Relaxed surfaces of InPLi (P-3m1)

Miller indices refer to the conventional cell with roughly a = 4.1 Å, c = 8.4 Å. A slab's termination, or an adsorbate's site, needn't be the most stable one. Unless it was free, the lattice is the bulk crystal's, which may come from another functional.

A (0001) slab (4 In, 4 Li and 4 P atoms), relaxed in r2SCAN:
12
Lattice="4.074 0 0 -2.037 3.5282 0 0 0 30.2667" pbc="T T F"
Li 0 2.352 7.294
P 2.037 1.176 8.138
In 0 0 9.371
In 0 0 12.163
P 0 2.352 13.361
Li 2.037 1.176 14.326
Li 0 2.352 15.941
P 2.037 1.176 16.906
In 0 0 18.104
In 0 0 20.896
P 0 2.352 22.129
Li 2.037 1.176 22.972

A (01-11) slab (10 In, 10 Li and 10 P atoms), relaxed in r2SCAN:
30
Lattice="4.074 0 0 -2.037 9.4497 0 0 0 29.1229" pbc="T T F"
Li 2.037 5.229 7.096
P 0 6.491 7.83
In 0 1.232 7.983
P 2.037 2.82 8.115
In 2.037 7.915 8.458
Li 0 4.238 8.886
Li 0 6.564 10.374
In 2.037 2.63 10.82
P 2.037 7.937 11.145
P 0 4.174 11.432
In 2.037 0.007 11.805
Li 2.037 5.549 12.129
Li 2.037 7.89 13.71
In 0 3.932 14.053
P 0 9.237 14.436
P 2.037 5.482 14.687
In 0 1.337 15.07
Li 0 6.829 15.413
Li 0 9.17 16.994
In 2.037 5.262 17.318
P 0 1.095 17.691
P 0 6.782 17.978
In 2.037 2.639 18.303
Li 2.037 8.154 18.749
Li 0 1.031 20.237
In 0 6.804 20.664
P 2.037 2.449 21.008
In 0 4.037 21.139
P 2.037 8.228 21.293
Li 2.037 0.04 22.027

A (01-13) slab (10 In, 10 Li and 10 P atoms), relaxed in r2SCAN:
30
Lattice="4.074 0 0 -2.037 13.7435 0 0 0 25.8558" pbc="T T F"
P 2.037 2.604 7.212
Li 0 4.117 7.211
In 0 1.125 7.811
P 0 5.254 9.438
Li 2.037 6.62 9.484
In 2.037 12.69 9.559
In 2.037 3.586 9.696
Li 2.037 9.769 9.676
P 0 11.126 9.668
P 2.037 7.988 11.578
Li 0 9.553 11.638
In 2.037 1.8 11.838
In 0 6.327 11.847
P 0 0.163 11.934
Li 0 12.319 11.905
P 0 10.706 13.922
In 0 4.542 14.009
In 2.037 9.069 14.017
Li 2.037 12.294 13.951
Li 0 1.316 14.217
P 2.037 2.881 14.278
Li 2.037 1.1 16.18
In 2.037 7.283 16.16
P 2.037 13.486 16.188
In 0 11.923 16.297
Li 2.037 4.249 16.372
P 0 5.615 16.417
In 0 9.744 18.045
Li 0 6.752 18.644
P 2.037 8.265 18.643

A (01-12) slab (10 In, 10 Li and 10 P atoms), relaxed in r2SCAN:
30
Lattice="4.074 0 0 0 11.2535 0 0 0 27.0859" pbc="T T F"
P 2.037 2.726 7.335
Li 0 4.13 7.626
In 0 1.162 7.662
Li 0 7.091 8.515
P 2.037 8.407 8.749
In 0 9.953 8.955
In 2.037 3.31 9.953
P 0 4.981 10.028
Li 2.037 6.495 10.382
Li 2.037 9.177 11.163
P 0 10.728 11.508
In 2.037 1.123 11.691
In 0 5.521 12.659
P 2.037 7.179 12.826
Li 0 8.7 13.116
Li 0 0.149 13.97
P 2.037 1.67 14.26
In 0 3.328 14.427
In 2.037 7.726 15.395
P 0 9.375 15.578
Li 2.037 10.926 15.923
Li 2.037 2.354 16.704
P 0 3.868 17.058
In 2.037 5.539 17.133
In 0 10.15 18.131
P 2.037 0.442 18.337
Li 0 1.758 18.571
In 0 7.688 19.424
Li 0 4.72 19.46
P 2.037 6.123 19.751
